Relaxed point defects in NdAsO4 (P21/c)

Each is one defect in a periodic cell, named by the atoms that it adds and removes. Nearby atoms may have rearranged, and its site needn't be the most stable one. Unless it was free, the lattice is the bulk crystal's, which may come from another functional.

One O vacancy (As12Nd12O47, charge +2), loosely relaxed in r2SCAN:
71
Lattice="-6.6911 7.1266 0.0119 -1.789 -7.1266 -6.6937 -4.9021 -7.1266 6.7056" pbc="T T T"
O -8.325 -1.104 -5.929
Nd -4.294 -2.553 -5.27
As -7.434 -2.423 -5.335
O -4.178 -7.193 -5.006
Nd -1.947 -6.037 -4.789
As -5.359 -6.022 -4.678
O -4.453 -4.718 -4.078
O -6.353 -2.091 -4.086
O -6.51 -6.403 -3.485
O -6.473 0.748 -3.501
O -8.761 -0.851 -3.205
O -3.99 -2.559 -2.706
O -8.9 -5.078 -2.562
O -2.183 -5.135 -2.572
O -4.203 -9.545 -2.304
As -3.085 -1.286 -2.099
Nd -6.52 -8.22 -1.886
As -9.867 -1.107 -1.937
Nd -6.603 -1.056 -1.869
O -4.179 -0.027 -1.909
O -4.33 -7.017 -1.717
O -6.652 3.593 -1.723
O -6.606 -10.677 -1.592
O -6.676 -3.484 -1.61
Nd -11.104 -4.718 -1.49
Nd -4.41 -4.649 -1.467
Nd -4.379 2.424 -1.483
As -7.873 -4.643 -1.293
As -7.799 2.408 -1.325
O -1.967 -1.493 -0.877
O -8.691 -8.723 -0.749
O -6.991 -5.952 -0.661
O -8.805 -1.384 -0.661
O -6.827 1.142 -0.732
O -9.051 -4.131 -0.154
O -8.94 -11.508 -0.12
O -2.24 -4.3 -0.143
O -4.408 -2.705 0.05
O -4.556 4.32 0.102
O -6.232 -8.143 0.676
O -6.521 -1.122 0.738
O -4.623 1.456 0.739
O -4.637 -5.534 0.799
O -11.327 -5.414 0.826
As -5.52 -2.38 1.292
Nd -2.306 -2.481 1.441
O -9.113 -7.162 1.63
O -6.675 -3.582 1.635
Nd -8.797 -2.407 1.568
O -6.894 -10.6 1.737
O -9.06 0.01 1.744
O -6.804 3.517 1.666
Nd -6.848 -5.962 1.845
As -5.97 -9.224 1.927
Nd -6.816 1.081 1.895
As -3.575 -5.966 2.037
As -10.234 -5.937 2.017
O -11.093 -2.229 2.459
O -9.218 -4.71 2.626
O -4.464 -2.058 2.564
O -9.402 2.481 2.686
O -4.684 -6.508 3.211
O -6.774 -8.177 3.254
O -6.919 -0.845 3.442
O -7.026 -5.152 4.122
O -8.996 -2.431 4.141
As -7.977 -1.188 4.717
Nd -11.253 -1.119 4.951
O -9.104 0.019 5.116
As -5.984 -4.751 5.392
O -5.024 -6.025 5.989

One O vacancy (As12Nd12O47, charge +3, atomic moments summing to 0.9 μB), loosely relaxed in r2SCAN:
71
Lattice="-6.6911 7.1266 0.0119 -1.789 -7.1266 -6.6937 -4.9021 -7.1266 6.7056" pbc="T T T"
O -8.348 -1.124 -5.915
Nd -4.296 -2.554 -5.267
As -7.437 -2.432 -5.325
O -4.158 -7.188 -5.003
Nd -1.933 -6.03 -4.793
As -5.346 -6.027 -4.682
O -4.458 -4.718 -4.074
O -6.358 -2.086 -4.079
O -6.499 -6.424 -3.49
O -6.468 0.757 -3.499
O -8.745 -0.841 -3.166
O -3.988 -2.548 -2.714
O -8.915 -5.113 -2.556
O -2.182 -5.139 -2.579
O -4.202 -9.548 -2.298
As -3.082 -1.273 -2.114
Nd -6.539 -8.227 -1.871
As -9.878 -1.105 -1.933
Nd -6.566 -1.044 -1.877
O -4.185 -0.023 -1.916
O -4.333 -7.015 -1.688
O -6.645 3.582 -1.715
O -6.617 -10.676 -1.608
O -6.688 -3.482 -1.628
Nd -11.146 -4.73 -1.472
Nd -4.393 -4.626 -1.498
Nd -4.372 2.426 -1.484
As -7.878 -4.636 -1.299
As -7.8 2.404 -1.331
O -1.972 -1.48 -0.885
O -8.693 -8.705 -0.74
O -7.015 -5.952 -0.66
O -6.847 1.124 -0.728
O -8.843 -1.408 -0.62
O -2.242 -4.295 -0.153
O -9.059 -4.083 -0.179
O -8.942 -11.504 -0.122
O -4.413 -2.717 0.048
O -4.559 4.311 0.112
O -6.198 -8.136 0.674
O -6.526 -1.135 0.738
O -4.614 1.446 0.736
O -4.639 -5.513 0.784
O -11.311 -5.408 0.828
As -5.519 -2.389 1.291
Nd -2.282 -2.461 1.407
O -9.111 -7.168 1.629
O -6.666 -3.594 1.644
Nd -8.798 -2.428 1.624
O -6.888 -10.594 1.726
O -9.061 0.025 1.699
O -6.803 3.506 1.694
As -5.958 -9.225 1.925
Nd -6.868 -5.974 1.86
Nd -6.791 1.071 1.869
As -3.584 -5.964 2.027
As -10.226 -5.942 2.02
O -11.088 -2.227 2.477
O -9.198 -4.716 2.613
O -4.454 -2.043 2.557
O -9.414 2.489 2.674
O -6.771 -8.172 3.248
O -4.683 -6.507 3.199
O -6.93 -0.83 3.444
O -7.025 -5.174 4.128
O -8.989 -2.433 4.154
As -7.982 -1.179 4.727
Nd -11.263 -1.13 4.956
O -9.119 0.023 5.107
As -5.989 -4.754 5.393
O -5.008 -6.016 5.987

One Nd vacancy (As12Nd11O48, charge -3), loosely relaxed in r2SCAN:
71
Lattice="-6.6911 7.1266 0.0119 -1.789 -7.1266 -6.6937 -4.9021 -7.1266 6.7056" pbc="T T T"
As -7.389 -2.406 -5.378
O -4.374 -7.239 -5.018
As -5.409 -5.986 -4.687
O -6.317 -1.833 -4.197
O -4.699 -4.608 -4.007
O -6.586 -6.423 -3.512
O -8.689 -0.926 -3.242
O -6.122 0.95 -3.172
O -4.097 -2.427 -2.67
O -8.945 -5.163 -2.554
O -4.158 -9.551 -2.513
O -2.245 -4.997 -2.489
As -3.125 -1.19 -2.032
As -9.832 -1.133 -2.033
Nd -6.519 -8.198 -1.893
Nd -6.615 -1.018 -1.925
O -4.305 -7.047 -1.752
O -6.676 -3.507 -1.752
O -4.229 -0.02 -1.552
O -6.605 3.562 -1.597
O -6.681 -10.591 -1.537
Nd -4.359 -4.617 -1.505
Nd -4.419 2.397 -1.514
As -7.828 -4.694 -1.377
Nd -11.158 -4.695 -1.346
As -7.821 2.418 -1.274
O -2.05 -1.664 -0.83
O -8.745 -8.627 -0.734
O -6.901 -5.969 -0.742
O -8.805 -1.404 -0.709
O -6.936 1.082 -0.683
O -8.934 -4.212 -0.195
O -8.964 -11.539 -0.103
O -2.143 -4.328 0.037
O -4.422 -2.765 0.083
O -11.125 -2.903 0.245
O -4.443 4.244 0.154
O -6.666 5.785 0.588
O -6.235 -8.065 0.655
O -4.606 -5.511 0.731
O -6.493 -1.113 0.718
O -11.162 -5.785 0.756
O -4.702 1.518 0.75
As -5.551 -2.409 1.294
As -5.577 -9.469 1.366
Nd -9.057 -9.695 1.497
Nd -8.997 -2.481 1.466
Nd -2.196 -2.409 1.508
O -6.734 -3.593 1.571
O -6.846 -10.482 1.718
O -9.094 0.009 1.705
O -9.009 -7.232 1.821
Nd -6.846 -6.017 1.883
Nd -6.854 1.083 1.875
O -6.653 3.496 1.852
As -3.574 -5.926 2.003
As -10.19 -6.007 2.074
O -9.146 -4.7 2.491
O -11.156 -2.054 2.633
O -4.526 -2.134 2.598
O -9.395 2.482 2.71
O -4.743 -6.428 3.113
O -6.881 -7.859 3.503
O -6.923 -0.827 3.455
O -7.056 -5.034 4.119
O -8.925 -2.526 4.103
As -8.028 -1.206 4.684
Nd -11.469 -1.093 4.844
O -9.214 -0.032 4.966
As -6 -4.735 5.416
O -4.934 -5.991 5.754

One Nd vacancy (As12Nd11O48, charge -2, atomic moments summing to 0.9 μB), loosely relaxed in r2SCAN:
71
Lattice="-6.6911 7.1266 0.0119 -1.789 -7.1266 -6.6937 -4.9021 -7.1266 6.7056" pbc="T T T"
As -7.391 -2.402 -5.371
O -4.354 -7.228 -5.016
As -5.402 -5.983 -4.682
O -6.32 -1.833 -4.19
O -4.694 -4.603 -4.005
O -6.579 -6.418 -3.51
O -8.685 -0.921 -3.236
O -6.151 0.936 -3.192
O -4.105 -2.425 -2.671
O -8.941 -5.161 -2.561
O -4.16 -9.545 -2.518
O -2.236 -4.971 -2.485
As -3.133 -1.185 -2.04
As -9.839 -1.128 -2.031
Nd -6.523 -8.196 -1.897
Nd -6.624 -1.042 -1.905
O -4.305 -7.039 -1.753
O -6.683 -3.51 -1.751
O -4.252 -0.009 -1.583
O -6.597 3.572 -1.595
O -6.675 -10.59 -1.537
Nd -4.402 -4.619 -1.512
Nd -4.399 2.419 -1.503
Nd -11.153 -4.682 -1.378
As -7.833 -4.701 -1.374
As -7.801 2.424 -1.267
O -2.066 -1.649 -0.827
O -8.747 -8.625 -0.729
O -6.894 -5.968 -0.739
O -8.811 -1.408 -0.709
O -6.923 1.083 -0.69
O -8.941 -4.226 -0.191
O -8.959 -11.535 -0.1
O -2.134 -4.336 0.038
O -4.426 -2.778 0.082
O -4.447 4.245 0.162
O -11.122 -2.926 0.253
O -6.674 5.791 0.595
O -6.244 -8.081 0.655
O -4.603 -5.528 0.732
O -6.494 -1.12 0.715
O -4.687 1.513 0.746
O -11.171 -5.811 0.754
As -5.552 -2.414 1.294
As -5.572 -9.477 1.367
Nd -9.054 -9.698 1.497
Nd -8.99 -2.478 1.47
Nd -2.217 -2.404 1.515
O -6.736 -3.598 1.574
O -6.838 -10.498 1.728
O -9.084 0.005 1.705
O -9.012 -7.234 1.811
O -6.665 3.499 1.839
Nd -6.834 -6.016 1.88
Nd -6.844 1.068 1.879
As -3.564 -5.934 2
As -10.181 -6.01 2.07
O -9.159 -4.701 2.503
O -4.523 -2.129 2.592
O -11.157 -2.045 2.634
O -9.395 2.483 2.7
O -4.73 -6.427 3.125
O -6.89 -7.855 3.496
O -6.919 -0.828 3.457
O -7.053 -5.034 4.12
O -8.931 -2.515 4.108
As -8.025 -1.2 4.687
Nd -11.463 -1.09 4.842
O -9.208 -0.022 4.976
As -5.998 -4.727 5.414
O -4.93 -5.989 5.751

One As vacancy (As11Nd12O48, charge -5), loosely relaxed in r2SCAN:
71
Lattice="-6.6911 7.1266 0.0119 -1.789 -7.1266 -6.6937 -4.9021 -7.1266 6.7056" pbc="T T T"
O -8.405 -1.118 -5.866
As -7.384 -2.402 -5.415
O -4.298 -7.223 -5.022
Nd -2.046 -6.053 -4.751
As -5.401 -6.016 -4.572
O -6.254 -2.12 -4.21
O -4.443 -4.784 -3.92
O -6.562 0.682 -3.585
O -6.525 -6.475 -3.398
O -8.711 -0.762 -2.968
O -10.436 -2.655 -2.875
O -8.792 -5.127 -2.516
O -2.247 -5.095 -2.529
O -4.062 -2.477 -2.548
As -3.152 -1.177 -1.951
Nd -6.593 -1.087 -1.956
O -6.757 3.698 -1.86
O -4.266 -7.166 -1.754
As -9.876 -1.406 -1.791
O -6.618 -3.516 -1.676
O -4.299 0.037 -1.667
O -6.722 -10.718 -1.559
Nd -11.141 -4.6 -1.637
Nd -4.466 2.523 -1.487
Nd -6.427 -8.282 -1.416
Nd -4.389 -4.78 -1.357
As -7.803 2.463 -1.368
As -7.783 -4.674 -1.25
O -6.737 1.25 -0.826
O -8.832 -8.578 -0.719
O -8.526 -1.646 -0.706
O -2.103 -1.548 -0.693
O -6.73 -5.874 -0.648
O -10.952 -2.303 -0.526
O -4.747 4.463 -0.155
O -8.978 -4.365 -0.091
O -2.193 -4.338 -0.119
O -4.459 -2.998 0.236
O -11.329 -5.663 0.622
O -6.16 -0.978 0.683
O -6.765 -8.167 0.776
O -4.505 -5.84 0.908
O -4.626 1.638 0.866
Nd -9.365 -2.417 1.401
As -5.584 -2.41 1.392
O -6.878 -11.06 1.517
Nd -8.429 -9.611 1.52
Nd -2.341 -2.58 1.505
O -8.817 -0.076 1.505
O -6.886 -3.476 1.594
O -6.733 3.5 1.61
O -9.026 -6.947 1.813
Nd -6.646 -6.236 1.888
Nd -6.837 1.078 1.934
As -10.336 -5.901 1.965
As -3.516 -6.384 2.212
O -10.86 -0.941 2.546
O -9.144 2.131 2.624
O -9.742 -4.471 2.667
O -4.499 -2.216 2.681
O -6.86 -0.807 3.468
O -6.891 -7.948 3.564
O -4.584 -5.929 3.589
O -8.917 -2.498 4.018
O -7.193 -5.111 4.103
As -8.012 -1.196 4.63
Nd -11.437 -0.966 4.876
O -9.174 0.024 4.894
As -6.15 -4.741 5.4
O -5.437 -6.12 6.086
O -7.335 -4.17 6.479

One As vacancy (As11Nd12O48, charge -4, atomic moments summing to 0.8 μB), loosely relaxed in r2SCAN:
71
Lattice="-6.6911 7.1266 0.0119 -1.789 -7.1266 -6.6937 -4.9021 -7.1266 6.7056" pbc="T T T"
O -8.341 -1.098 -5.861
As -7.369 -2.415 -5.4
O -4.271 -7.24 -5.017
Nd -2.044 -6.135 -4.734
As -5.361 -6.007 -4.597
O -6.25 -2.143 -4.173
O -4.347 -4.77 -4.016
O -6.573 0.657 -3.604
O -6.465 -6.409 -3.384
O -8.708 -0.761 -2.988
O -10.44 -2.642 -2.888
O -2.215 -5.073 -2.57
O -8.784 -5.118 -2.535
O -4.081 -2.463 -2.544
As -3.153 -1.178 -1.938
Nd -6.583 -1.102 -1.92
O -4.264 -7.163 -1.782
As -9.884 -1.408 -1.789
O -6.724 3.704 -1.818
Nd -11.119 -4.592 -1.67
O -4.292 0.047 -1.668
O -6.601 -3.556 -1.626
O -6.688 -10.715 -1.5
Nd -6.45 -8.281 -1.469
Nd -4.445 2.529 -1.478
Nd -4.38 -4.786 -1.37
As -7.786 2.462 -1.374
As -7.793 -4.704 -1.24
O -8.849 -8.577 -0.759
O -6.731 1.24 -0.837
O -8.528 -1.626 -0.714
O -2.097 -1.561 -0.687
O -6.795 -5.945 -0.623
O -10.949 -2.285 -0.528
O -9.072 -11.312 -0.192
O -9.007 -4.37 -0.106
O -2.205 -4.363 -0.145
O -4.642 4.449 -0.082
O -4.455 -3.023 0.259
O -11.395 -5.56 0.664
O -6.174 -1.008 0.685
O -6.832 -8.306 0.791
O -4.603 1.619 0.848
O -4.517 -5.871 0.879
Nd -9.343 -2.412 1.382
As -5.599 -2.437 1.403
Nd -8.692 -9.506 1.462
Nd -2.363 -2.618 1.501
O -8.815 -0.077 1.513
O -6.881 -3.523 1.606
O -6.735 3.503 1.581
O -6.881 -10.88 1.753
O -9.077 -6.966 1.754
Nd -6.641 -6.276 1.888
Nd -6.821 1.074 1.916
As -10.355 -5.878 1.962
As -3.524 -6.387 2.197
O -10.877 -0.938 2.518
O -9.16 2.138 2.597
O -9.722 -4.48 2.681
O -4.522 -2.21 2.698
O -6.843 -0.779 3.467
O -6.896 -7.926 3.58
O -4.606 -5.924 3.56
O -8.945 -2.47 4.01
O -7.175 -5.098 4.108
As -8.029 -1.166 4.596
Nd -11.446 -0.953 4.849
O -9.184 0.048 4.902
As -6.119 -4.748 5.393
O -5.403 -6.11 6.11

One interstitial O atom (As12Nd12O49, charge -2), loosely relaxed in r2SCAN:
73
Lattice="-6.6911 7.1266 0.0119 -1.789 -7.1266 -6.6937 -4.9021 -7.1266 6.7056" pbc="T T T"
O -8.506 -1.241 -5.832
O -6.175 -4.045 -5.456
As -7.341 -2.552 -5.46
Nd -4.208 -2.574 -5.181
O -4.122 -7.172 -4.801
Nd -1.96 -6.1 -4.777
As -5.313 -5.901 -4.745
O -6.357 -1.827 -4.241
O -4.156 -4.78 -4.094
O -6.397 -6.17 -3.433
O -6.504 0.837 -3.427
O -8.663 -0.765 -3.128
O -4.079 -9.545 -2.553
O -8.869 -5.029 -2.591
O -4.055 -2.48 -2.632
O -2.189 -5.173 -2.529
As -3.143 -1.134 -2.108
As -9.819 -1.142 -1.952
Nd -6.503 -8.175 -1.89
Nd -6.551 -1.07 -1.927
O -4.339 0.054 -1.939
O -6.627 -10.667 -1.672
O -6.626 -3.505 -1.699
O -6.673 3.564 -1.687
O -4.287 -7.087 -1.611
Nd -4.383 -4.664 -1.47
Nd -11.055 -4.646 -1.428
As -7.781 -4.698 -1.348
As -7.819 2.394 -1.29
Nd -4.392 2.494 -1.262
O -2.123 -1.396 -0.791
O -8.7 -8.634 -0.708
O -6.842 -5.977 -0.73
O -8.746 -1.495 -0.702
O -6.85 1.139 -0.658
O -2.286 -4.267 -0.154
O -8.91 -11.435 -0.138
O -8.893 -4.304 -0.129
O -4.478 -2.778 0.098
O -11.092 -2.876 0.219
O -4.488 0.748 0.613
O -6.34 -8.186 0.687
O -11.29 -5.699 0.772
O -4.598 -5.611 0.803
O -6.631 -1.205 0.778
As -5.576 -2.418 1.334
As -5.536 -9.515 1.382
Nd -2.246 -2.389 1.447
Nd -8.952 -2.488 1.513
O -6.863 3.488 1.592
O -6.733 -10.672 1.689
O -9.069 -7.173 1.746
O -6.686 -3.652 1.697
O -9.018 0.039 1.764
Nd -6.807 -6.08 1.899
Nd -6.69 1.065 1.886
As -10.244 -5.986 2.071
As -3.537 -5.942 2.083
O -9.32 -4.675 2.627
O -11.143 -2.023 2.644
O -4.518 -1.988 2.574
O -9.409 2.537 2.702
O -4.68 -6.385 3.268
O -6.884 -7.965 3.402
O -6.786 -0.664 3.57
O -8.719 -2.507 3.997
O -7.087 -5.171 4.159
As -7.963 -1.163 4.703
O -9.14 0.044 4.915
Nd -11.388 -1.108 4.989
As -5.989 -4.738 5.362
O -5.057 -6.001 6.016
O -9.675 -2.292 6.379

One interstitial O atom (As12Nd12O49, charge -1, atomic moments summing to 0.9 μB), loosely relaxed in r2SCAN:
73
Lattice="-6.6911 7.1266 0.0119 -1.789 -7.1266 -6.6937 -4.9021 -7.1266 6.7056" pbc="T T T"
O -8.465 -1.221 -5.894
As -7.37 -2.51 -5.41
O -4.198 -7.255 -5.076
Nd -1.937 -6.117 -4.795
As -5.271 -5.991 -4.723
O -6.223 -3.668 -4.578
O -6.369 -1.561 -4.285
O -4.103 -4.892 -4.134
O -6.385 -6.357 -3.492
O -6.429 0.883 -3.372
O -8.68 -0.754 -3.148
O -4.085 -2.469 -2.673
O -4.065 -9.571 -2.585
O -2.18 -5.134 -2.569
O -8.83 -4.999 -2.601
As -3.126 -1.181 -2.091
As -9.817 -1.167 -1.966
Nd -6.51 -8.215 -1.881
Nd -6.537 -1.037 -1.869
O -4.272 0.024 -1.757
O -6.665 3.543 -1.692
O -6.618 -10.687 -1.607
O -4.284 -7.108 -1.634
O -6.622 -3.472 -1.635
Nd -4.375 -4.67 -1.471
Nd -4.385 2.511 -1.542
Nd -11.043 -4.656 -1.439
As -7.768 -4.682 -1.33
As -7.82 2.375 -1.302
O -6.81 -5.97 -0.763
O -2.074 -1.578 -0.836
O -8.711 -8.639 -0.72
O -8.736 -1.538 -0.724
O -6.913 1.085 -0.664
O -9.001 -11.405 -0.175
O -2.305 -4.344 -0.157
O -4.655 4.565 -0.179
O -8.912 -4.35 -0.12
O -4.449 -2.79 0.091
O -11.102 -2.868 0.188
O -6.352 -8.187 0.691
O -4.562 1.438 0.69
O -11.308 -5.692 0.793
O -4.597 -5.599 0.811
O -6.489 -1.114 0.758
As -5.563 -2.426 1.317
As -5.555 -9.534 1.354
Nd -2.274 -2.492 1.418
Nd -9.093 -9.661 1.498
Nd -8.984 -2.494 1.485
O -6.874 3.474 1.46
O -6.762 -10.687 1.637
O -6.735 -3.617 1.61
O -9.037 -7.156 1.738
O -9.044 -0.026 1.734
Nd -6.793 -6.067 1.883
Nd -6.761 1.097 1.895
As -10.23 -5.992 2.058
As -3.533 -5.984 2.07
O -9.296 -4.673 2.606
O -11.171 -2.076 2.632
O -4.516 -2.112 2.599
O -9.326 2.449 2.686
O -4.666 -6.41 3.264
O -6.874 -7.926 3.434
O -6.814 -0.677 3.552
O -8.801 -2.465 4.002
O -7.05 -5.093 4.099
As -7.974 -1.153 4.7
Nd -11.409 -1.135 4.941
O -9.16 0.024 4.987
As -6.022 -4.727 5.387
O -5.146 -6.035 6.025

One interstitial O atom (As12Nd12O49, charge -3, atomic moments summing to 0.8 μB), loosely relaxed in r2SCAN:
73
Lattice="-6.6911 7.1266 0.0119 -1.789 -7.1266 -6.6937 -4.9021 -7.1266 6.7056" pbc="T T T"
O -8.522 -1.218 -5.849
O -6.292 -4.029 -5.544
As -7.371 -2.537 -5.49
Nd -4.254 -2.631 -5.141
Nd -1.985 -6.086 -4.755
As -5.241 -5.961 -4.846
O -4.073 -7.284 -4.66
O -6.381 -1.845 -4.24
O -4.111 -4.739 -3.972
O -6.323 -6.189 -3.451
O -6.493 0.842 -3.428
O -8.611 -0.732 -3.096
O -4.055 -9.546 -2.567
O -8.859 -5.018 -2.603
O -4.106 -2.418 -2.607
O -2.15 -5.135 -2.539
As -3.145 -1.099 -2.108
As -9.797 -1.142 -1.962
O -4.317 0.114 -1.973
Nd -6.492 -8.135 -1.923
Nd -6.524 -1.068 -1.909
O -6.607 -10.647 -1.685
O -6.627 -3.5 -1.704
O -4.253 -7.094 -1.575
O -6.656 3.579 -1.629
Nd -4.389 -4.671 -1.54
As -7.776 -4.694 -1.356
Nd -11.045 -4.645 -1.436
As -7.814 2.403 -1.269
Nd -4.401 2.48 -1.215
O -2.139 -1.356 -0.781
O -8.687 -8.618 -0.693
O -6.839 -5.971 -0.734
O -8.736 -1.534 -0.714
O -6.856 1.135 -0.655
O -8.908 -11.382 -0.165
O -2.311 -4.262 -0.166
O -8.891 -4.315 -0.135
O -4.516 -2.765 0.074
O -11.078 -2.886 0.221
O -4.66 0.544 0.645
O -6.294 -8.164 0.675
O -11.287 -5.716 0.767
O -4.605 -5.597 0.806
O -6.721 -1.266 0.815
As -5.599 -2.436 1.331
As -5.524 -9.508 1.373
Nd -8.937 -2.491 1.511
Nd -2.277 -2.408 1.453
O -6.919 3.523 1.607
O -6.73 -10.655 1.67
O -6.687 -3.691 1.698
O -9.022 0.044 1.743
O -9.071 -7.199 1.75
Nd -6.808 -6.088 1.892
Nd -6.609 1.071 1.881
As -10.236 -5.999 2.063
As -3.54 -5.945 2.077
O -9.301 -4.688 2.599
O -4.543 -2.03 2.577
O -11.139 -2.039 2.651
O -9.438 2.537 2.72
O -4.685 -6.401 3.26
O -6.881 -7.982 3.397
O -6.784 -0.646 3.586
O -8.689 -2.518 3.993
O -7.071 -5.18 4.158
As -7.959 -1.166 4.718
O -9.137 0.055 4.888
Nd -11.387 -1.082 4.997
As -5.982 -4.705 5.352
O -5.054 -5.969 6.019
O -9.668 -2.204 6.352

One interstitial Nd atom (As12Nd13O48, charge +3), loosely relaxed in r2SCAN:
73
Lattice="-6.6911 7.1266 0.0119 -1.789 -7.1266 -6.6937 -4.9021 -7.1266 6.7056" pbc="T T T"
O -8.337 -0.921 -6.206
As -7.351 -2.12 -5.647
O -4.068 -7.316 -5.24
As -5.229 -6.21 -4.815
Nd -1.892 -5.96 -4.79
O -6.374 -1.715 -4.283
O -4.334 -4.864 -4.161
Nd -6.49 -3.942 -3.674
O -6.316 -6.435 -3.51
O -6.445 0.914 -3.404
O -8.687 -0.677 -3.196
O -3.98 -9.638 -2.67
O -8.494 -4.917 -2.728
O -4.322 -2.534 -2.678
O -2.114 -4.926 -2.522
As -3.249 -1.317 -2.079
As -9.791 -1.21 -2.013
Nd -6.544 -8.215 -1.902
Nd -6.555 -0.903 -1.83
O -6.664 -10.605 -1.709
O -4.265 -7.162 -1.649
O -4.267 -0.038 -1.64
Nd -4.333 2.478 -1.515
O -6.536 3.681 -1.534
Nd -11.219 -4.676 -1.445
O -6.603 -3.538 -1.426
Nd -4.173 -4.773 -1.269
As -7.689 2.48 -1.28
As -7.813 -4.763 -1.17
O -2.131 -1.825 -0.914
O -8.731 -8.529 -0.849
O -8.695 -1.583 -0.779
O -6.874 -6.053 -0.651
O -6.738 1.17 -0.744
O -8.932 -11.381 -0.157
O -9.073 -4.422 -0.14
O -11.139 -2.789 0.091
O -8.757 2.612 0.055
O -4.327 4.37 0.103
O -4.382 -2.895 0.167
O -6.55 -8.271 0.709
O -6.405 -1.094 0.674
O -11.349 -5.62 0.798
O -4.626 -5.641 0.82
O -4.604 1.586 0.836
As -5.556 -9.528 1.295
Nd -8.767 -9.434 1.303
As -5.558 -2.433 1.304
Nd -2.336 -2.603 1.496
Nd -9.02 -2.531 1.475
O -6.72 -10.718 1.62
O -6.761 -3.589 1.595
O -6.571 3.718 1.618
O -9.094 -7.111 1.671
O -9.156 -0.123 1.681
Nd -7.017 0.98 1.74
Nd -6.87 -6.045 1.922
As -10.246 -5.93 2.035
As -3.581 -6.043 2.075
O -9.265 -4.669 2.607
O -4.496 -2.052 2.563
O -11.202 -2.041 2.575
O -9.254 2.314 2.688
O -4.76 -6.349 3.245
O -7.067 -8.049 3.369
O -6.904 -0.684 3.398
O -8.866 -2.489 4.018
O -7.078 -5.142 4.122
As -8.04 -1.129 4.587
Nd -11.598 -1.039 4.734
O -9.233 0.029 4.904
As -6.015 -4.681 5.347
O -5.018 -5.913 5.94

One interstitial Nd atom (As12Nd13O48, charge +2, atomic moments summing to 0.8 μB), loosely relaxed in r2SCAN:
73
Lattice="-6.6911 7.1266 0.0119 -1.789 -7.1266 -6.6937 -4.9021 -7.1266 6.7056" pbc="T T T"
O -8.254 -0.819 -6.156
As -7.323 -2.066 -5.612
As -5.246 -6.319 -5.092
O -3.925 -7.444 -4.731
Nd -1.968 -5.971 -4.732
O -4.378 -4.904 -4.329
O -6.255 -1.804 -4.279
Nd -6.479 -4.078 -3.755
O -6.371 -6.52 -3.727
O -6.446 0.862 -3.414
O -8.573 -0.693 -3.107
O -8.502 -4.97 -2.718
O -3.961 -9.636 -2.633
O -4.238 -2.52 -2.637
O -2.172 -4.92 -2.528
Nd -6.505 -8.19 -1.986
As -3.205 -1.278 -2.032
As -9.746 -1.214 -1.989
Nd -6.507 -0.98 -1.838
O -6.642 -10.586 -1.665
O -4.221 -7.173 -1.591
O -4.253 -0.006 -1.626
O -6.587 -3.547 -1.467
Nd -4.362 2.52 -1.505
O -6.583 3.632 -1.543
Nd -11.211 -4.662 -1.426
Nd -4.207 -4.777 -1.256
As -7.732 2.429 -1.285
As -7.796 -4.76 -1.182
O -8.693 -8.505 -0.878
O -2.1 -1.706 -0.821
O -6.849 1.075 -0.778
O -6.813 -6.037 -0.692
O -8.676 -1.648 -0.748
O -8.978 -11.313 -0.225
O -9.053 -4.45 -0.135
O -8.785 2.619 0.048
O -4.375 4.549 -0.025
O -4.376 -2.877 0.144
O -11.141 -2.786 0.116
O -6.55 -8.257 0.724
O -6.353 -1.099 0.67
O -11.367 -5.582 0.805
O -4.831 1.879 0.831
O -4.628 -5.585 0.862
As -5.578 -9.531 1.307
Nd -8.802 -9.439 1.28
As -5.562 -2.471 1.291
O -6.794 -3.61 1.513
Nd -2.332 -2.608 1.539
Nd -9.051 -2.537 1.484
O -6.756 -10.712 1.611
O -9.095 -7.096 1.643
O -6.591 3.823 1.649
O -9.179 -0.131 1.656
Nd -6.974 0.942 1.716
Nd -6.866 -6.057 1.924
As -10.265 -5.932 2.029
As -3.572 -6.043 2.092
O -9.296 -4.667 2.615
O -4.531 -2.211 2.598
O -11.23 -2.074 2.601
O -9.242 2.301 2.718
O -4.749 -6.377 3.256
O -7.015 -7.999 3.43
O -6.918 -0.741 3.355
O -8.906 -2.46 4.012
O -7.076 -5.058 4.067
As -8.034 -1.124 4.582
Nd -11.545 -1.046 4.779
O -9.201 0.062 4.895
As -6.03 -4.645 5.321
O -5.091 -5.911 5.935
